Relaxed structures: I4/mmm Pt2Si(100) on Fdd2 Sr3P4(110)

3 cells of Pt2Si(100) on 1 of Sr3P4(110), with [001] along [001]; the film is strained by −2.0% and −4.9% in the plane and +4.4% along its normal. The learned potential PET-MAD placed the film on the substrate, for up to three pairs of terminations. DFT then relaxed up to 6 Å on each side of the interface, with the rest of the substrate held and the rest of the film rigid, and the same atoms of each slab alone.

The interface (32 P, 36 Pt, 18 Si and 24 Sr atoms), relaxed in r2SCAN+rVV10:
110
Lattice="5.837 0 0 0 11.2349 0 0 0 48" pbc="T T F"
P 1.218 2.711 7.371
Sr 0.048 0.093 8.148
Sr 1.423 5.525 8.183
P 1.481 8.572 8.922
P 5.675 3.039 9.042
P 2.832 10.353 8.956
Sr 2.848 2.288 9.871
Sr 4.361 8.088 10.129
P 2.929 5.511 10.734
P 1.447 7.202 10.775
P 5.812 1.627 10.88
Sr 0.012 4.585 11.769
Sr 1.481 10.211 11.782
P 1.431 1.933 12.556
P 4.322 9.467 12.836
Sr 4.386 1.211 13.549
Sr 2.927 6.787 13.6
P 5.782 5.913 14.533
P 2.909 9.78 14.528
P 4.368 4.193 14.553
Sr 1.438 3.446 15.43
Sr 5.815 9.064 15.43
P 5.782 0.98 16.326
P 4.368 2.7 16.306
P 2.909 8.348 16.331
Sr 2.927 0.106 17.26
Sr 4.386 5.682 17.31
P 4.322 8.661 18.023
P 1.404 4.935 18.348
Sr 0.008 2.255 19.111
Sr 1.467 7.914 19.061
P 2.863 1.381 20.045
P 5.828 5.248 20.04
P 1.45 10.896 20.064
Sr 2.897 4.532 20.941
Sr 4.356 10.149 20.941
P 5.828 3.816 21.843
P 2.863 7.682 21.838
P 1.45 9.403 21.818
Sr 1.467 1.15 22.822
Sr 0.008 6.809 22.771
P 1.397 4.156 23.545
P 4.413 0.349 23.809
Sr 4.334 3.382 24.438
Sr 2.899 8.939 24.61
P 2.887 0.66 25.378
P 5.695 8.046 25.665
P 4.263 6.336 25.819
Sr 5.758 11.085 26.562
Sr 1.319 5.718 26.78
P 5.561 3.208 27.144
P 2.814 10.676 27.258
Sr 2.649 2.546 27.662
P 4.356 4.981 27.731
Sr 3.783 7.989 28.288
Pt 5.643 1.833 29.102
P 3.861 0.112 29.187
Pt 5.12 5.661 29.97
Pt 2.165 5.623 30.154
Si 0.823 3.651 30.32
Si 0.822 7.577 30.265
Pt 2.492 1.783 30.445
Pt 2.184 9.543 30.399
Pt 5.143 9.513 30.369
Si 0.699 0.232 30.594
Si 3.734 5.628 32.078
Pt 5.267 3.814 32.299
Pt 5.234 7.465 32.316
Si 3.851 1.914 32.386
Pt 2.278 3.758 32.369
Pt 2.26 7.496 32.362
Si 3.739 9.381 32.385
Pt 2.28 0.037 32.579
Pt 5.232 0.034 32.562
Si 0.844 3.813 34.432
Pt 2.358 5.637 34.425
Pt 5.154 5.645 34.436
Si 0.834 7.467 34.435
Si 0.836 0.014 34.539
Pt 2.339 1.939 34.502
Pt 5.205 1.953 34.488
Pt 2.32 9.337 34.494
Pt 5.176 9.314 34.485
Pt 2.256 0.021 36.534
Pt 5.264 0.02 36.535
Pt 2.256 3.766 36.534
Pt 5.264 3.765 36.535
Pt 2.256 7.511 36.534
Pt 5.264 7.51 36.535
Si 3.76 1.893 36.556
Si 3.76 5.638 36.556
Si 3.76 9.383 36.556
Pt 2.331 1.892 38.568
Pt 5.19 1.893 38.567
Pt 2.331 5.637 38.568
Pt 5.19 5.637 38.567
Pt 2.331 9.382 38.568
Pt 5.19 9.382 38.567
Si 0.844 0.02 38.704
Si 0.844 3.765 38.704
Si 0.844 7.51 38.704
Pt 2.323 0.017 40.644
Pt 5.214 0.018 40.648
Pt 2.323 3.762 40.644
Pt 5.214 3.763 40.648
Pt 2.323 7.507 40.644
Pt 5.214 7.508 40.648
Si 3.767 1.892 40.689
Si 3.767 5.637 40.689
Si 3.767 9.382 40.689

The slab of Fdd2 Sr3P4(110) alone (32 P and 24 Sr atoms), relaxed in r2SCAN+rVV10:
56
Lattice="5.837 0 0 0 11.2349 0 0 0 35.84" pbc="T T F"
P 1.218 2.711 7.109
Sr 0.048 0.093 7.887
Sr 1.423 5.525 7.922
P 1.481 8.572 8.661
P 2.832 10.353 8.695
P 5.675 3.039 8.781
Sr 2.848 2.288 9.61
Sr 4.361 8.088 9.868
P 2.929 5.511 10.473
P 1.447 7.202 10.514
P 5.812 1.627 10.619
Sr 0.012 4.585 11.508
Sr 1.481 10.211 11.521
P 1.431 1.933 12.294
P 4.322 9.467 12.575
Sr 4.386 1.211 13.288
Sr 2.927 6.787 13.339
P 4.368 4.193 14.292
P 5.782 5.913 14.272
P 2.909 9.78 14.267
Sr 1.438 3.446 15.169
Sr 5.815 9.064 15.169
P 4.368 2.7 16.045
P 5.782 0.98 16.065
P 2.909 8.348 16.07
Sr 2.927 0.106 16.999
Sr 4.386 5.682 17.049
P 4.322 8.661 17.762
P 1.404 4.935 18.087
Sr 1.467 7.914 18.8
Sr 0.008 2.255 18.85
P 2.863 1.381 19.784
P 5.828 5.248 19.779
P 1.45 10.896 19.803
Sr 2.897 4.532 20.68
Sr 4.356 10.149 20.68
P 5.828 3.816 21.582
P 2.863 7.682 21.577
P 1.45 9.403 21.557
Sr 0.008 6.809 22.51
Sr 1.467 1.15 22.561
P 1.418 4.14 23.258
P 4.356 0.43 23.536
Sr 4.405 3.361 24.336
Sr 2.935 9.009 24.349
P 2.893 0.711 25.245
P 4.356 6.371 25.347
P 0.011 8.052 25.395
Sr 1.439 5.479 25.994
Sr 5.763 0.071 26.23
P 2.765 10.557 27.081
P 5.742 3.218 27.171
P 4.396 5.002 27.194
Sr 4.347 8.078 27.94
Sr 2.969 2.245 27.989
P 4.167 10.865 28.735

The strained slab of I4/mmm Pt2Si(100) alone (36 Pt and 18 Si atoms), relaxed in r2SCAN+rVV10:
54
Lattice="5.837 0 0 0 11.2349 0 0 0 24" pbc="T T F"
Si 0.843 0.056 6.725
Si 0.843 3.801 6.725
Si 0.843 7.546 6.726
Pt 2.262 1.928 6.862
Pt 5.261 1.928 6.862
Pt 2.262 5.673 6.862
Pt 5.261 5.673 6.862
Pt 2.262 9.418 6.862
Pt 5.261 9.418 6.862
Si 3.761 1.928 8.803
Si 3.761 5.673 8.803
Si 3.761 9.418 8.803
Pt 2.275 0.056 8.914
Pt 5.247 0.056 8.914
Pt 2.275 3.801 8.914
Pt 5.247 3.801 8.914
Pt 2.275 7.546 8.914
Pt 5.247 7.546 8.914
Si 0.842 0.056 10.947
Si 0.842 3.801 10.947
Si 0.842 7.546 10.947
Pt 2.338 1.929 10.957
Pt 5.184 1.928 10.957
Pt 2.338 5.674 10.957
Pt 5.184 5.673 10.957
Pt 2.338 9.419 10.957
Pt 5.184 9.418 10.957
Pt 2.256 0.057 13.015
Pt 5.264 0.056 13.015
Si 3.76 1.929 13.037
Pt 2.256 3.802 13.015
Pt 5.264 3.801 13.015
Si 3.76 5.674 13.037
Pt 2.256 7.547 13.015
Pt 5.264 7.546 13.015
Si 3.76 9.419 13.037
Pt 2.331 1.928 15.048
Pt 5.19 1.928 15.048
Pt 2.331 5.673 15.048
Pt 5.19 5.673 15.048
Pt 2.331 9.418 15.048
Pt 5.19 9.418 15.048
Si 0.844 0.056 15.184
Si 0.844 3.801 15.184
Si 0.844 7.546 15.184
Pt 2.323 0.053 17.124
Pt 5.214 0.054 17.128
Pt 2.323 3.798 17.124
Pt 5.214 3.799 17.128
Pt 2.323 7.543 17.124
Pt 5.214 7.544 17.128
Si 3.767 1.927 17.169
Si 3.767 5.672 17.169
Si 3.767 9.417 17.169
